Relaxed structures from a DFT study of these cases:
- Ge on In's site with added H near the interface of amorphous Al2O3 on bixbyite In2O3(001)
- Ge on In's site near the interface of amorphous Al2O3 on bixbyite In2O3(001)

They can include metastable forms and reference structures, such as a clean host or a free molecule. Learned potentials proposed many of the starting structures, and made any amorphous part.

A periodic cell (Al44GeHIn47O138, charge +2), relaxed in HSE06:
231
Lattice="10.1571 0 0 0 10.1571 0 0 0 26.5713" pbc="T T T"
O 9.601 3.238 0.01
O 6.453 4 0.183
O 1.963 4.514 0.29
O 3.881 9.506 0.369
In 2.695 7.797 0.95
In 7.882 2.702 1.126
In 0.089 4.973 1.084
In 7.618 7.772 1.146
In 0.224 9.852 1.076
In 2.723 2.797 1.248
In 5.306 0.589 1.251
In 5.365 5.444 1.273
O 9.326 1.252 2.126
O 6.326 9.108 2.147
O 1.2 6.438 2.16
O 4.205 4.06 2.264
O 4.015 6.807 2.34
O 1.722 9.182 2.429
O 8.757 4.14 2.505
O 6.807 6.355 2.542
O 9.081 8.673 2.49
O 3.68 1.356 2.568
O 6.512 1.743 2.65
O 1.396 3.63 2.709
In 7.837 0.135 3.327
In 2.662 5.255 3.311
In 0.491 7.772 3.646
In 9.993 2.681 3.683
In 5.535 7.773 3.661
In 4.928 2.692 3.769
In 2.674 0.17 3.989
In 7.808 5.233 4.065
O 9.13 6.811 4.836
O 4.029 8.742 4.763
O 8.759 1.277 4.899
O 1.358 1.714 4.867
O 6.452 3.692 4.86
O 3.668 4.152 4.944
O 1.747 6.359 4.896
O 6.811 9.201 4.872
O 1.27 9.12 5.22
O 4.11 1.352 5.301
O 9.222 4.039 5.291
O 6.344 6.447 5.256
In 0.167 0.501 6.218
In 2.701 2.718 6.23
In 7.787 2.695 6.227
In 5.235 4.913 6.24
In 0.184 5.59 6.215
In 2.699 7.791 6.192
In 7.776 7.787 6.202
In 5.247 9.975 6.191
O 6.352 1.36 7.202
O 4.122 6.453 7.207
O 9.206 9.133 7.198
O 1.28 4.059 7.279
O 3.672 9.208 7.549
O 1.719 1.301 7.609
O 6.82 4.116 7.603
O 8.765 6.376 7.609
O 1.365 6.833 7.642
O 6.438 8.748 7.633
O 9.105 1.748 7.698
O 4.023 3.691 7.723
In 7.768 0.144 8.39
In 2.69 5.286 8.421
In 4.905 7.798 8.732
In 9.99 7.779 8.747
In 0.498 2.702 8.76
In 5.576 2.696 8.76
In 2.701 0.166 9.08
In 7.805 5.242 9.097
O 6.797 1.249 9.94
O 4.008 1.751 9.943
O 3.681 6.387 9.95
O 6.474 6.814 9.868
O 1.341 8.775 9.89
O 8.741 9.147 9.947
O 9.264 3.684 10.063
O 1.595 4.331 10.092
O 6.441 4.054 10.34
O 4.101 9.155 10.309
O 1.243 1.377 10.364
O 9.359 6.26 10.39
In 7.793 2.63 11.227
Ge 0.203 4.889 11.211
In 5.172 0.535 11.328
In 2.633 2.68 11.337
In 5.238 5.585 11.263
In 2.702 7.81 11.252
In 7.712 7.824 11.304
In 0.132 9.98 11.309
H 8.086 5.163 12.032
O 4.052 4.04 12.126
O 1.132 6.278 12.212
O 6.268 9.135 12.25
O 9.153 1.434 12.407
O 8.76 4.554 12.406
O 1.078 3.699 12.55
O 6.404 1.839 12.62
O 6.836 6.296 12.587
O 9.091 8.795 12.644
O 4.011 6.855 12.667
O 1.675 9.087 12.658
O 3.559 1.308 12.837
In 2.681 5.272 13.33
In 7.634 0.135 13.466
In 0.385 7.677 13.783
In 4.875 2.706 13.869
In 10.034 2.641 13.973
In 5.476 7.736 13.953
In 7.817 5.353 14.306
In 2.55 10.155 14.286
O 3.686 4.178 14.746
O 8.884 7.018 14.86
O 6.959 8.931 14.882
O 4.154 9.027 14.984
O 1.065 1.349 15.063
O 6.68 3.569 15.087
O 8.665 1.133 15.195
O 5.793 1.214 15.167
O 9.331 4.154 15.219
O 6.007 6.1 15.245
O 2.032 6.268 15.159
O 1.072 8.87 15.417
Al 7.221 1.99 15.792
Al 7.996 8.098 15.979
Al 4.773 0.115 16.089
Al 10.152 0.131 16.113
O 3.333 1.137 16.222
Al 2.99 4.872 16.246
Al 5.988 4.719 16.305
O 1.535 3.809 16.352
Al 1.924 2.057 16.748
Al 0.005 4.723 16.692
Al 1.606 7.247 16.655
O 9.126 9.065 16.942
O 4.564 4.053 17.078
O 0.05 6.446 17.144
O 7.057 7.566 17.346
O 7.456 4.85 17.374
O 0.643 1.044 17.528
O 7.255 2.051 17.542
O 2.794 6.081 17.568
O 5.575 9.872 17.57
O 1.429 8.448 18.01
O 9.732 3.885 18.271
O 2.425 2.779 18.434
Al 7.973 3.427 18.434
Al 7.605 6.298 18.407
Al 9.841 8.155 18.402
Al 4.146 3.189 18.567
Al 5.845 8.266 18.582
Al 6.476 0.799 18.726
O 4.118 7.947 18.912
Al 0.756 0.707 19.29
Al 1.071 3.593 19.336
Al 2.597 8.7 19.324
O 4.976 1.793 19.357
Al 3.289 6.184 19.368
O 6.218 6.588 19.39
O 8.907 6.951 19.45
O 4.265 4.564 19.638
O 6.803 9.397 19.597
O 9.728 9.55 19.613
O 2.454 0.25 19.742
O 6.911 3.921 19.712
O 7.692 1.458 20.007
O 0.292 2.203 20.161
O 1.845 4.919 20.173
O 2.11 7.333 20.297
Al 5.94 5.34 20.61
Al 8.221 9.847 20.666
Al 3.936 1.012 20.783
Al 6.5 2.584 20.926
O 4.293 6.263 21.206
Al 8.575 6.795 21.271
Al 3.716 4.246 21.419
O 3.106 2.487 21.495
Al 9.288 2.283 21.589
Al 1.671 6.173 21.634
O 5.545 1.243 21.731
O 7.315 5.688 21.734
O 5.46 3.957 21.784
O 7.901 8.385 21.8
O 3.748 9.51 21.775
O 9.179 0.552 22.012
O 10.064 6.129 22.005
O 7.775 2.966 22.097
Al 3.999 7.722 22.195
O 0.164 3.405 22.506
O 2.483 4.686 22.631
Al 1.842 2.876 22.815
O 1.506 0.991 22.949
O 2.414 7.359 22.863
Al 6.963 4.254 23.095
Al 2.949 0.011 23.21
Al 0.017 0.098 23.407
Al 9.991 4.972 23.41
Al 6.95 8.321 23.35
Al 5.74 1.211 23.482
O 5.234 7.744 23.486
O 0.135 8.598 23.969
O 6.911 10.047 23.987
O 4.119 0.946 24.126
O 6.18 2.751 24.172
O 8.459 4.707 24.168
O 6.149 5.405 24.187
O 7.969 7.424 24.448
Al 1.78 7.72 24.544
O 1.664 3.187 24.597
O 0.89 5.892 24.568
O 2.522 9.366 24.666
O 9.505 1.08 24.785
Al 4.849 6.369 24.902
Al 2.338 4.891 25.187
Al 7.521 5.847 25.247
O 4.118 4.605 25.296
Al 7.941 0.374 25.382
Al 9.474 7.814 25.409
O 3.156 6.83 25.474
Al 0.484 2.278 25.58
Al 5.278 3.289 25.583
Al 3.243 0.495 25.757
O 6.046 6.736 26.305
O 0.899 8.103 26.347
O 8.635 9.178 26.33
O 4.23 2.025 26.446
O 1.603 1.197 26.54
O 6.966 1.178 26.543
O 8.811 6.369 26.549

A periodic cell (Al44GeHIn47O138, charge +2), relaxed in HSE06:
231
Lattice="10.1571 0 0 0 10.1571 0 0 0 26.5713" pbc="T T T"
O 9.599 3.227 0.01
O 6.448 3.989 0.188
O 1.961 4.516 0.279
O 3.879 9.501 0.367
In 2.696 7.79 0.938
In 7.88 2.695 1.12
In 0.086 4.97 1.067
In 7.609 7.766 1.133
In 0.22 9.843 1.064
In 5.303 0.585 1.242
In 2.719 2.798 1.234
In 5.358 5.439 1.265
O 9.324 1.243 2.122
O 6.321 9.104 2.14
O 1.194 6.427 2.16
O 4.198 4.059 2.266
O 4.01 6.803 2.338
O 1.717 9.174 2.419
O 8.758 4.135 2.503
O 6.802 6.351 2.537
O 9.074 8.665 2.483
O 3.675 1.356 2.559
O 6.507 1.739 2.646
O 1.397 3.622 2.704
In 7.832 0.129 3.315
In 2.655 5.249 3.309
In 0.481 7.764 3.632
In 9.988 2.679 3.673
In 5.532 7.771 3.652
In 4.922 2.689 3.758
In 2.666 0.172 3.968
In 7.81 5.234 4.054
O 4.025 8.75 4.749
O 6.45 3.69 4.846
O 9.124 6.811 4.84
O 8.748 1.279 4.887
O 1.351 1.714 4.865
O 1.741 6.348 4.902
O 6.807 9.2 4.868
O 3.66 4.151 4.955
O 6.349 6.447 5.25
O 1.258 9.12 5.195
O 4.104 1.35 5.292
O 9.222 4.036 5.298
In 0.146 0.486 6.193
In 2.701 2.702 6.227
In 7.77 2.691 6.218
In 5.253 4.907 6.227
In 0.162 5.594 6.221
In 2.689 7.816 6.165
In 7.771 7.791 6.205
In 5.247 9.979 6.184
O 6.335 1.365 7.207
O 4.142 6.48 7.177
O 9.197 9.131 7.197
O 1.264 4.052 7.338
O 3.663 9.211 7.539
O 1.704 1.286 7.591
O 6.825 4.125 7.597
O 8.767 6.38 7.634
O 1.354 6.858 7.615
O 6.43 8.755 7.628
O 9.079 1.727 7.675
O 4.024 3.694 7.713
In 2.714 5.326 8.289
In 7.75 0.143 8.41
In 0.448 2.644 8.732
In 4.896 7.808 8.733
In 5.588 2.71 8.779
In 9.98 7.788 8.762
In 2.706 0.176 9.073
In 7.788 5.258 9.122
O 6.42 6.816 9.86
O 1.336 8.793 9.893
O 8.728 9.137 9.944
O 6.831 1.299 9.953
O 4.01 1.747 9.951
O 3.6 6.35 9.957
O 9.347 3.717 10.06
O 1.589 4.635 10.208
O 1.248 1.417 10.342
O 6.437 4.064 10.329
O 4.11 9.158 10.292
O 9.253 6.283 10.473
H 2.304 5.175 10.59
In 5.222 0.544 11.317
In 7.811 2.717 11.302
In 5.236 5.588 11.283
In 7.709 7.782 11.327
In 2.71 7.871 11.278
In 0.102 9.993 11.314
In 2.659 2.578 11.439
Ge 0.017 4.913 11.385
O 4.015 4.058 12.088
O 6.275 9.148 12.231
O 1.026 6.261 12.319
O 9.158 1.396 12.384
O 8.827 4.31 12.524
O 6.403 1.854 12.633
O 1.181 3.668 12.56
O 6.737 6.364 12.616
O 9.076 8.789 12.643
O 1.659 9.125 12.647
O 3.951 6.856 12.664
O 3.601 1.273 12.862
In 2.654 5.259 13.365
In 7.635 0.127 13.467
In 0.347 7.708 13.804
In 4.897 2.692 13.912
In 9.995 2.704 13.931
In 5.472 7.713 13.958
In 7.832 5.319 14.162
In 2.534 0.003 14.315
O 3.696 4.157 14.746
O 8.866 6.981 14.849
O 6.953 8.923 14.879
O 1.047 1.39 15.045
O 4.152 9.017 14.983
O 6.695 3.555 15.078
O 8.661 1.12 15.187
O 5.804 1.204 15.189
O 6.042 6.089 15.233
O 2.108 6.269 15.205
O 9.313 4.152 15.265
O 1.062 8.896 15.4
Al 7.237 1.987 15.798
Al 7.984 8.066 15.965
Al 4.775 0.102 16.09
Al 10.127 0.151 16.092
O 3.328 1.131 16.203
Al 6.038 4.721 16.292
Al 3.024 4.872 16.261
O 1.552 3.829 16.365
Al 1.915 2.066 16.721
Al 0.006 4.726 16.703
Al 1.645 7.22 16.688
O 9.123 9.05 16.919
O 4.601 4.057 17.071
O 0.072 6.454 17.151
O 7.474 4.847 17.393
O 7.051 7.561 17.35
O 0.641 1.046 17.513
O 7.277 2.047 17.55
O 2.819 6.064 17.608
O 5.57 9.871 17.578
O 1.447 8.451 18.003
O 9.752 3.893 18.293
O 2.445 2.773 18.426
Al 7.992 3.428 18.442
Al 7.603 6.297 18.413
Al 9.849 8.145 18.374
Al 4.166 3.191 18.555
Al 5.85 8.267 18.586
Al 6.489 0.797 18.724
O 4.128 7.951 18.934
Al 0.762 0.701 19.271
Al 1.095 3.581 19.339
Al 2.598 8.693 19.331
O 4.992 1.794 19.36
Al 3.328 6.187 19.387
O 6.223 6.586 19.405
O 8.913 6.947 19.445
O 4.29 4.557 19.638
O 6.815 9.395 19.594
O 9.737 9.54 19.596
O 2.459 0.245 19.74
O 6.926 3.91 19.722
O 7.707 1.45 20.017
O 0.305 2.19 20.157
O 1.883 4.885 20.213
O 2.11 7.318 20.294
Al 5.947 5.321 20.609
Al 8.236 9.836 20.657
Al 3.936 1.008 20.775
Al 6.5 2.573 20.925
O 4.289 6.255 21.204
Al 8.579 6.783 21.262
Al 3.704 4.237 21.412
O 3.104 2.477 21.496
Al 9.285 2.271 21.573
Al 1.677 6.162 21.637
O 5.543 1.232 21.729
O 7.319 5.678 21.739
O 5.457 3.948 21.788
O 7.908 8.374 21.795
O 3.747 9.501 21.773
O 9.187 0.539 22.007
O 10.068 6.118 21.999
O 7.774 2.949 22.104
Al 4 7.716 22.191
O 0.164 3.393 22.499
O 2.496 4.675 22.663
Al 1.841 2.865 22.814
O 2.417 7.35 22.862
O 1.508 0.983 22.953
Al 6.962 4.243 23.09
Al 2.951 0.004 23.207
Al 6.954 8.31 23.34
Al 0.019 0.09 23.402
Al 9.989 4.961 23.401
Al 5.741 1.202 23.477
O 5.238 7.732 23.481
O 0.137 8.589 23.966
O 6.91 10.036 23.982
O 4.121 0.936 24.127
O 6.182 2.739 24.175
O 8.46 4.696 24.167
O 6.148 5.39 24.19
O 7.969 7.414 24.444
Al 1.781 7.712 24.537
O 1.659 3.174 24.599
O 0.883 5.887 24.565
O 2.522 9.358 24.664
O 9.503 1.068 24.783
Al 4.85 6.364 24.896
Al 2.337 4.878 25.167
Al 7.524 5.838 25.239
O 4.117 4.601 25.304
Al 7.939 0.362 25.375
Al 9.476 7.801 25.401
O 3.157 6.828 25.469
Al 0.478 2.267 25.575
Al 5.277 3.284 25.579
Al 3.241 0.487 25.752
O 6.046 6.731 26.303
O 0.897 8.093 26.346
O 8.633 9.166 26.325
O 4.228 2.02 26.443
O 1.6 1.188 26.538
O 6.969 1.165 26.543
O 8.81 6.359 26.546

A periodic cell (Al44HIn48O138, charge +1), relaxed in r2SCAN:
231
Lattice="10.1571 0 0 0 10.1571 0 0 0 26.5713" pbc="T T T"
O 6.491 4.034 0.125
O 1.97 4.535 0.264
O 3.881 9.485 0.346
In 2.682 7.778 0.932
In 0.216 9.837 1.045
In 7.881 2.704 1.102
In 0.086 4.979 1.052
In 7.597 7.764 1.12
In 5.295 0.586 1.237
In 2.711 2.799 1.219
In 5.343 5.439 1.24
O 9.319 1.247 2.083
O 1.197 6.444 2.133
O 6.309 9.107 2.126
O 4.203 4.046 2.236
O 4.005 6.803 2.328
O 1.719 9.176 2.405
O 3.667 1.349 2.546
O 8.749 4.144 2.47
O 6.79 6.349 2.513
O 9.071 8.665 2.457
O 6.509 1.751 2.623
O 1.387 3.636 2.678
In 7.828 0.127 3.301
In 2.655 5.256 3.296
In 0.477 7.771 3.631
In 5.516 7.772 3.647
In 9.983 2.68 3.65
In 4.92 2.683 3.753
In 2.659 0.161 3.975
In 7.795 5.239 4.036
O 1.343 1.709 4.828
O 6.441 3.694 4.82
O 9.106 6.82 4.797
O 4.004 8.734 4.755
O 6.79 9.207 4.848
O 8.749 1.273 4.853
O 3.658 4.152 4.921
O 1.729 6.356 4.873
O 9.218 4.04 5.243
O 6.315 6.455 5.226
O 1.247 9.115 5.206
O 4.092 1.349 5.287
In 0.141 0.499 6.203
In 2.667 2.723 6.2
In 7.798 2.703 6.183
In 5.217 4.921 6.218
In 0.155 5.597 6.207
In 2.67 7.772 6.192
In 7.75 7.792 6.189
In 5.223 9.972 6.189
O 6.363 1.37 7.157
O 1.266 4.063 7.215
O 4.093 6.429 7.205
O 9.175 9.13 7.179
O 6.824 4.165 7.521
O 8.725 6.375 7.548
O 3.626 9.193 7.542
O 1.696 1.299 7.581
O 9.094 1.735 7.648
O 1.328 6.836 7.644
O 6.396 8.763 7.617
O 4.008 3.636 7.736
In 7.742 0.159 8.401
In 2.659 5.279 8.443
In 5.717 2.744 8.708
In 4.858 7.811 8.746
In 0.47 2.715 8.76
In 9.925 7.787 8.753
H 3.482 2.545 9.043
In 2.574 0.093 9.063
In 7.769 5.278 9.092
O 3.846 1.895 9.693
O 6.399 6.841 9.843
O 9.094 3.664 9.875
O 1.296 8.734 9.907
O 8.698 9.225 9.946
O 6.691 1.267 9.951
O 1.708 4.119 9.994
O 3.619 6.438 9.964
O 6.369 4.074 10.291
O 9.183 6.441 10.333
O 4.054 9.266 10.316
O 1.237 1.351 10.363
In 7.769 2.719 11.299
In 0.117 4.888 11.317
In 5.23 5.61 11.28
In 2.674 7.843 11.326
In 7.723 7.782 11.3
In 0.095 9.994 11.327
In 5.213 0.496 11.394
In 2.595 2.675 11.424
O 4.109 4.024 12.146
O 1.223 6.438 12.338
O 6.287 9.107 12.262
O 9.151 1.371 12.38
O 6.406 1.813 12.638
O 8.73 4.12 12.646
O 6.785 6.35 12.607
O 4.023 6.88 12.681
O 9.09 8.76 12.657
O 1.672 9.202 12.67
O 3.631 1.291 12.775
O 1.314 3.666 12.783
In 2.718 5.286 13.388
In 7.675 0.118 13.468
In 0.396 7.729 13.826
In 4.917 2.746 13.871
In 9.956 2.727 13.952
In 5.509 7.729 13.957
In 7.853 5.31 14.167
In 2.55 0.058 14.302
O 3.778 4.225 14.799
O 8.901 6.985 14.876
O 6.969 8.952 14.91
O 4.156 9.041 14.986
O 1.053 1.411 15.074
O 6.699 3.568 15.09
O 8.672 1.131 15.208
O 5.799 1.228 15.185
O 2.133 6.3 15.239
O 9.316 4.17 15.349
O 6.078 6.128 15.26
O 1.1 8.909 15.449
Al 7.237 2 15.796
Al 8.002 8.073 15.973
Al 4.78 0.126 16.088
Al 10.138 0.172 16.109
O 3.339 1.162 16.231
Al 6.036 4.736 16.287
Al 3.049 4.92 16.285
O 1.585 3.87 16.407
Al 1.916 2.095 16.73
Al 0.04 4.771 16.736
Al 1.677 7.296 16.683
O 9.136 9.065 16.937
O 4.621 4.083 17.111
O 0.11 6.505 17.198
O 7.472 4.866 17.403
O 7.063 7.587 17.366
O 0.636 1.079 17.534
O 7.289 2.059 17.555
O 2.851 6.115 17.634
O 5.575 9.887 17.581
O 1.467 8.503 18.026
O 9.765 3.93 18.327
Al 8.003 3.453 18.433
Al 7.598 6.31 18.418
Al 9.87 8.135 18.378
O 2.453 2.78 18.459
Al 4.174 3.2 18.566
Al 5.856 8.286 18.586
Al 6.507 0.807 18.719
O 4.142 7.99 18.975
Al 0.762 0.705 19.279
O 5.009 1.807 19.373
Al 1.101 3.588 19.363
Al 3.365 6.22 19.398
O 6.212 6.591 19.408
Al 2.603 8.716 19.359
O 8.91 6.949 19.457
O 6.819 9.403 19.602
O 9.746 9.536 19.614
O 6.93 3.912 19.725
O 4.291 4.566 19.656
O 2.464 0.27 19.762
O 7.721 1.451 20.024
O 0.311 2.191 20.176
O 1.889 4.873 20.268
O 2.106 7.321 20.298
Al 5.947 5.316 20.606
Al 8.239 9.836 20.662
Al 3.941 1.016 20.773
Al 6.501 2.568 20.919
O 4.294 6.266 21.217
Al 8.575 6.785 21.264
Al 3.698 4.247 21.426
O 3.11 2.481 21.511
Al 9.282 2.273 21.575
Al 1.668 6.169 21.643
O 5.549 1.224 21.73
O 7.316 5.679 21.742
O 5.456 3.945 21.793
O 7.906 8.374 21.799
O 3.748 9.5 21.77
O 9.175 0.541 22.017
O 10.06 6.118 22.008
O 7.773 2.952 22.103
Al 3.999 7.724 22.195
O 0.165 3.393 22.513
O 2.513 4.681 22.711
Al 1.845 2.861 22.822
O 1.5 0.978 22.942
O 2.408 7.358 22.861
Al 6.948 4.239 23.085
Al 2.943 0.001 23.199
Al 6.953 8.298 23.341
Al 0.014 0.081 23.396
Al 9.964 4.958 23.407
Al 5.742 1.191 23.475
O 5.229 7.744 23.491
O 0.12 8.576 23.949
O 6.911 10.025 23.978
O 4.119 0.929 24.12
O 6.179 2.733 24.164
O 8.44 4.67 24.173
O 6.13 5.393 24.171
O 7.958 7.377 24.434
Al 1.765 7.714 24.535
O 1.68 3.151 24.606
O 0.861 5.882 24.567
O 2.503 9.361 24.657
O 9.504 1.061 24.78
Al 4.842 6.374 24.884
Al 2.341 4.877 25.141
O 4.123 4.6 25.321
Al 7.499 5.797 25.258
Al 7.936 0.36 25.369
O 3.146 6.825 25.445
Al 9.459 7.775 25.386
Al 0.481 2.256 25.568
Al 5.284 3.283 25.57
Al 3.24 0.482 25.744
O 6.031 6.748 26.287
O 0.884 8.082 26.324
O 8.619 9.153 26.3
O 4.235 2.02 26.431
O 1.605 1.179 26.529
O 6.957 1.177 26.519
O 8.799 6.345 26.54
O 9.605 3.233 26.554

A periodic cell (Al44HIn48O138, net moment 1 μB), relaxed in r2SCAN:
231
Lattice="10.1571 0 0 0 10.1571 0 0 0 26.5713" pbc="T T T"
O 6.488 4.033 0.116
O 1.955 4.521 0.252
O 3.875 9.474 0.34
In 2.671 7.769 0.939
In 7.87 2.695 1.11
In 0.08 4.962 1.07
In 7.596 7.756 1.134
In 0.207 9.832 1.057
In 5.284 0.575 1.242
In 2.699 2.793 1.223
In 5.34 5.436 1.247
O 9.308 1.242 2.085
O 1.192 6.44 2.131
O 6.303 9.098 2.127
O 4.195 4.035 2.216
O 4 6.795 2.324
O 1.714 9.168 2.402
O 3.653 1.34 2.534
O 8.733 4.137 2.473
O 6.786 6.34 2.517
O 9.068 8.66 2.461
O 6.498 1.743 2.617
O 1.361 3.637 2.668
In 7.819 0.123 3.318
In 2.648 5.248 3.304
In 0.474 7.762 3.645
In 9.967 2.676 3.673
In 5.512 7.761 3.662
In 4.909 2.679 3.754
In 2.657 0.151 3.98
In 7.785 5.227 4.054
O 1.337 1.699 4.818
O 6.436 3.679 4.821
O 9.098 6.812 4.797
O 3.995 8.72 4.752
O 6.783 9.192 4.849
O 8.733 1.272 4.862
O 3.646 4.141 4.886
O 1.722 6.357 4.874
O 6.311 6.439 5.23
O 1.242 9.11 5.202
O 4.089 1.33 5.262
O 9.2 4.033 5.255
In 0.143 0.494 6.218
In 2.667 2.701 6.202
In 7.768 2.698 6.229
In 5.212 4.898 6.229
In 0.15 5.588 6.219
In 2.665 7.776 6.213
In 7.746 7.78 6.208
In 5.22 9.968 6.203
O 6.329 1.363 7.178
O 1.263 4.05 7.2
O 4.091 6.433 7.198
O 9.175 9.119 7.173
O 3.632 9.208 7.538
O 1.705 1.279 7.574
O 9.107 1.729 7.636
O 4.02 3.635 7.614
O 6.787 4.127 7.563
O 8.724 6.362 7.55
O 1.33 6.819 7.644
O 6.401 8.752 7.62
In 7.744 0.168 8.402
In 2.678 5.244 8.43
In 0.493 2.704 8.759
In 5.568 2.708 8.776
In 4.852 7.803 8.752
In 9.943 7.788 8.761
In 2.668 0.169 9.102
In 7.77 5.249 9.094
H 4.173 4.207 9.811
O 6.402 6.827 9.836
O 6.785 1.286 9.942
O 4.008 1.726 9.926
O 9.116 3.663 9.867
O 1.316 8.77 9.889
O 8.711 9.217 9.935
O 1.695 4.135 9.982
O 3.6 6.433 9.962
O 6.406 4.069 10.33
O 9.187 6.442 10.331
O 4.081 9.164 10.32
O 1.245 1.371 10.356
In 5.189 0.536 11.332
In 2.675 2.685 11.348
In 7.793 2.705 11.287
In 0.132 4.886 11.306
In 5.244 5.617 11.283
In 2.67 7.841 11.312
In 7.717 7.797 11.28
In 0.11 10.002 11.306
O 4.141 4.038 12.188
O 6.275 9.135 12.237
O 1.224 6.436 12.346
O 9.177 1.373 12.385
O 6.419 1.814 12.642
O 8.754 4.122 12.646
O 6.796 6.372 12.609
O 9.086 8.771 12.644
O 4.021 6.88 12.685
O 1.67 9.201 12.669
O 3.617 1.308 12.846
O 1.355 3.653 12.753
In 7.666 0.132 13.439
In 2.725 5.278 13.386
In 0.389 7.745 13.805
In 4.919 2.739 13.868
In 9.989 2.735 13.927
In 5.509 7.749 13.935
In 7.865 5.315 14.153
In 2.559 0.069 14.29
O 3.81 4.251 14.818
O 8.91 6.989 14.88
O 6.971 8.965 14.895
O 4.152 9.04 15.006
O 1.06 1.417 15.087
O 6.713 3.573 15.09
O 8.677 1.127 15.207
O 5.797 1.24 15.21
O 2.13 6.294 15.247
O 9.335 4.171 15.343
O 6.098 6.149 15.258
O 1.101 8.908 15.45
Al 7.248 2.002 15.791
Al 7.995 8.079 15.959
Al 4.775 0.133 16.096
Al 10.132 0.179 16.099
O 3.341 1.165 16.27
Al 6.027 4.743 16.262
Al 3.053 4.936 16.287
O 1.597 3.875 16.423
Al 1.913 2.094 16.731
Al 0.052 4.781 16.728
Al 1.675 7.317 16.665
O 9.133 9.066 16.933
O 4.63 4.093 17.123
O 0.116 6.513 17.205
O 7.464 4.874 17.395
O 7.061 7.601 17.365
O 0.626 1.083 17.536
O 7.302 2.059 17.558
O 2.86 6.132 17.638
O 5.576 9.892 17.588
O 1.465 8.512 18.026
O 9.764 3.94 18.324
Al 8 3.47 18.416
Al 7.588 6.317 18.406
Al 9.867 8.131 18.365
O 2.45 2.777 18.473
Al 4.17 3.199 18.561
Al 5.854 8.295 18.581
Al 6.514 0.809 18.717
O 4.143 8.002 18.988
Al 0.756 0.702 19.274
O 5.014 1.812 19.38
Al 1.094 3.585 19.361
Al 3.379 6.232 19.392
O 6.201 6.588 19.4
Al 2.596 8.717 19.358
O 8.899 6.949 19.453
O 6.819 9.402 19.604
O 9.743 9.53 19.616
O 6.93 3.907 19.721
O 4.284 4.566 19.657
O 2.457 0.27 19.767
O 7.72 1.443 20.038
O 0.301 2.188 20.172
O 1.881 4.86 20.281
O 2.104 7.315 20.293
Al 5.941 5.309 20.598
Al 8.237 9.83 20.663
Al 3.935 1.014 20.772
Al 6.489 2.563 20.913
O 4.291 6.267 21.215
Al 8.566 6.78 21.256
Al 3.683 4.244 21.42
O 3.102 2.477 21.513
Al 9.264 2.266 21.562
Al 1.66 6.165 21.638
O 5.54 1.22 21.732
O 7.307 5.675 21.736
O 5.445 3.942 21.787
O 7.899 8.368 21.8
O 3.74 9.496 21.771
O 9.169 0.536 22.019
O 10.051 6.115 22.002
O 7.759 2.947 22.104
Al 3.992 7.722 22.195
O 0.151 3.389 22.505
O 2.507 4.677 22.716
Al 1.831 2.856 22.817
O 1.492 0.973 22.939
O 2.398 7.355 22.857
Al 6.935 4.234 23.082
Al 2.935 10.155 23.198
Al 6.946 8.291 23.343
Al 0.006 0.077 23.398
Al 9.952 4.953 23.401
Al 5.735 1.186 23.477
O 5.221 7.741 23.49
O 0.109 8.572 23.949
O 6.905 10.02 23.978
O 4.112 0.92 24.119
O 6.166 2.73 24.162
O 8.429 4.666 24.169
O 6.121 5.391 24.165
O 7.95 7.369 24.435
Al 1.754 7.708 24.535
O 1.664 3.144 24.599
O 0.85 5.876 24.559
O 2.494 9.355 24.654
O 9.495 1.056 24.78
Al 4.832 6.364 24.886
Al 2.331 4.869 25.133
O 4.114 4.591 25.313
Al 7.487 5.788 25.263
Al 7.928 0.353 25.372
O 3.136 6.816 25.438
Al 9.45 7.768 25.39
Al 0.471 2.252 25.571
Al 5.274 3.275 25.573
Al 3.232 0.476 25.745
O 6.022 6.74 26.285
O 0.878 8.074 26.319
O 8.611 9.146 26.302
O 4.225 2.011 26.427
O 1.595 1.172 26.525
O 6.944 1.175 26.514
O 8.791 6.338 26.542
O 9.59 3.226 26.553
